Relaxed surfaces of KBiO2 (C2/c)

Miller indices refer to the conventional cell with roughly a = 7.8 Å, b = 7.9 Å, c = 6.0 Å, beta = 124.4°. A slab's termination, or an adsorbate's site, needn't be the most stable one. Unless it was free, the lattice is the bulk crystal's, which may come from another functional.

A (010) slab (6 Bi, 6 K and 12 O atoms), relaxed in r2SCAN:
24
Lattice="5.9666 0 0 -1.464 6.4376 0 0 0 25.5924" pbc="T T F"
K 4.475 0 7.865
Bi 0.76 3.219 7.944
O 2.681 1.964 8.343
O 4.805 4.474 8.343
O -0.268 1.977 9.268
O 1.787 4.461 9.268
Bi 3.743 3.219 9.621
K 1.492 0 9.87
K 0.76 3.219 11.735
Bi 4.475 0 11.957
O 2.507 1.223 12.289
O -0.988 5.214 12.289
O 5.491 1.223 13.304
O 1.995 5.214 13.304
Bi 1.492 0 13.636
K 3.743 3.219 13.858
K 4.475 0 15.723
Bi 0.76 3.219 15.971
O 2.715 1.977 16.325
O 4.771 4.461 16.325
O -0.302 1.964 17.249
O 1.822 4.474 17.249
Bi 3.743 3.219 17.649
K 1.492 0 17.727

A (110) slab (6 Bi, 6 K and 12 O atoms), relaxed in r2SCAN:
24
Lattice="5.5917 0 0 -2.4022 5.4616 0 0 0 29.2725" pbc="T T F"
K -1.263 3.541 7.912
O 1.457 3.394 8.343
Bi 3.975 0.108 9.083
O 1.895 0.272 9.11
Bi 1.609 2.322 10.123
O 3.687 2.164 10.207
O 1.798 4.579 10.884
K -1.088 4.403 11.515
K 4.243 1.043 12.766
O 1.398 0.895 13.368
O -0.53 3.303 14.026
Bi 1.547 3.108 14.101
O 1.244 5.129 15.247
Bi -0.833 5.323 15.171
O 1.718 2.075 15.905
K 4.465 1.927 16.506
K 1.802 4.029 17.757
O -1.084 3.853 18.389
Bi 1.508 0.648 19.149
O 5.021 0.806 19.066
O 1.221 2.698 20.162
Bi -0.858 2.862 20.19
O -0.743 5.037 20.929
K 1.977 4.891 21.361
